Relaxed structures from a DFT study of these cases:
- bulk tetragonal (P4mm) PbTiO3; stress-free
- bulk fcc Pt; stress-free
- a shorted capacitor of tetragonal (P4mm) PbTiO3 (001) between Pt(001) electrodes; 17 cation planes thick, ending in TiO2, fcc Pt strained to fit the film, abrupt single-domain model

They can include metastable forms, forms that only their symmetry keeps from distorting, and reference structures, such as a clean host or a free molecule. Many lattices were held, and may come from another functional. Learned potentials proposed many of the starting structures, and made any amorphous part.

A periodic stack of film and electrode (26 O, 8 Pb, 10 Pt, 8 Ti and 1 Zr atoms), relaxed in r2SCAN+rVV10 with its third lattice vector free:
53
Lattice="3.8785 0 0 0 3.8785 0 0 0 47.0642" pbc="T T T"
O 1.939 0 1.532
O 0 1.939 1.532
Ti 1.939 1.939 1.912
O 1.939 1.939 3.663
Pb 0 0 4.206
O 1.939 0 5.769
O 0 1.939 5.769
Ti 1.939 1.939 6.147
O 1.939 1.939 7.899
Pb 0 0 8.442
O 1.939 0 10.007
O 0 1.939 10.007
Ti 1.939 1.939 10.385
O 1.939 1.939 12.136
Pb 0 0 12.679
O 1.939 0 14.244
O 0 1.939 14.244
Ti 1.939 1.939 14.622
O 1.939 1.939 16.373
Pb 0 0 16.916
O 1.939 0 18.481
O 0 1.939 18.481
Ti 1.939 1.939 18.859
O 1.939 1.939 20.611
Pb 0 0 21.154
O 1.939 0 22.72
O 0 1.939 22.72
Ti 1.939 1.939 23.097
O 1.939 1.939 24.849
Pb 0 0 25.397
O 1.939 0 26.965
O 0 1.939 26.965
Ti 1.939 1.939 27.343
O 1.939 1.939 29.091
Pb 0 0 29.646
O 1.939 0 31.223
O 0 1.939 31.223
Zr 1.939 1.939 31.915
Pt 1.939 0 34.297
Pt 0 1.939 34.297
Pt 0 0 36.298
Pt 1.939 1.939 36.313
Pt 1.939 0 38.314
Pt 0 1.939 38.314
Pt 0 0 40.323
Pt 1.939 1.939 40.32
Pt 1.939 0 42.366
Pt 0 1.939 42.366
O 1.939 0 44.419
O 0 1.939 44.419
Ti 1.939 1.939 44.752
O 1.939 1.939 46.504
Pb 0 0 47.03

A periodic stack of film and electrode (26 O, 8 Pb, 10 Pt, 8 Ti and 1 Zr atoms), relaxed in r2SCAN+rVV10 with its third lattice vector free:
53
Lattice="3.8785 0 0 0 3.8785 0 0 0 46.4767" pbc="T T T"
Pb 0 0 0.045
O 1.939 0 1.602
O 0 1.939 1.602
Ti 1.939 1.939 1.929
O 1.939 1.939 3.7
Pb 0 0 4.19
O 1.939 0 5.78
O 0 1.939 5.78
Ti 1.939 1.939 6.125
O 1.939 1.939 7.891
Pb 0 0 8.373
O 1.939 0 9.967
O 0 1.939 9.967
Ti 1.939 1.939 10.313
O 1.939 1.939 12.079
Pb 0 0 12.561
O 1.939 0 14.155
O 0 1.939 14.155
Ti 1.939 1.939 14.501
O 1.939 1.939 16.267
Pb 0 0 16.749
O 1.939 0 18.343
O 0 1.939 18.343
Ti 1.939 1.939 18.689
O 1.939 1.939 20.455
Pb 0 0 20.936
O 1.939 0 22.529
O 0 1.939 22.529
Ti 1.939 1.939 22.875
O 1.939 1.939 24.641
Pb 0 0 25.121
O 1.939 0 26.714
O 0 1.939 26.714
Ti 1.939 1.939 27.063
O 1.939 1.939 28.831
Pb 0 0 29.272
O 1.939 0 30.806
O 0 1.939 30.806
Ti 1.939 1.939 31.24
Pt 1.939 0 33.303
Pt 0 1.939 33.303
Pt 0 0 35.348
Pt 1.939 1.939 35.335
Pt 1.939 0 37.352
Pt 0 1.939 37.352
Pt 0 0 39.356
Pt 1.939 1.939 39.36
Pt 1.939 0 41.401
Pt 0 1.939 41.401
O 1.939 0 43.485
O 0 1.939 43.485
Zr 1.939 1.939 44.06
O 1.939 1.939 46.034

A periodic stack of film and electrode (26 O, 8 Pb, 10 Pt and 9 Ti atoms), relaxed in r2SCAN+rVV10 with its third lattice vector free:
53
Lattice="3.8785 0 0 0 3.8785 0 0 0 45.6313" pbc="T T T"
Pb 0 0 0.009
O 1.939 0 1.638
O 0 1.939 1.638
Ti 1.939 1.939 1.959
O 1.939 1.939 3.739
Pb 0 0 4.166
O 1.939 0 5.788
O 0 1.939 5.788
Ti 1.939 1.939 6.106
O 1.939 1.939 7.886
Pb 0 0 8.313
O 1.939 0 9.934
O 0 1.939 9.934
Ti 1.939 1.939 10.251
O 1.939 1.939 12.031
Pb 0 0 12.457
O 1.939 0 14.077
O 0 1.939 14.077
Ti 1.939 1.939 14.394
O 1.939 1.939 16.174
Pb 0 0 16.599
O 1.939 0 18.219
O 0 1.939 18.219
Ti 1.939 1.939 18.536
O 1.939 1.939 20.315
Pb 0 0 20.74
O 1.939 0 22.36
O 0 1.939 22.36
Ti 1.939 1.939 22.677
O 1.939 1.939 24.457
Pb 0 0 24.879
O 1.939 0 26.499
O 0 1.939 26.499
Ti 1.939 1.939 26.819
O 1.939 1.939 28.602
Pb 0 0 28.986
O 1.939 0 30.538
O 0 1.939 30.538
Ti 1.939 1.939 30.933
Pt 1.939 0 32.981
Pt 0 1.939 32.981
Pt 0 0 35.038
Pt 1.939 1.939 35.01
Pt 1.939 0 37.038
Pt 0 1.939 37.038
Pt 0 0 39.047
Pt 1.939 1.939 39.062
Pt 1.939 0 41.107
Pt 0 1.939 41.107
O 1.939 0 43.179
O 0 1.939 43.179
Ti 1.939 1.939 43.452
O 1.939 1.939 45.231
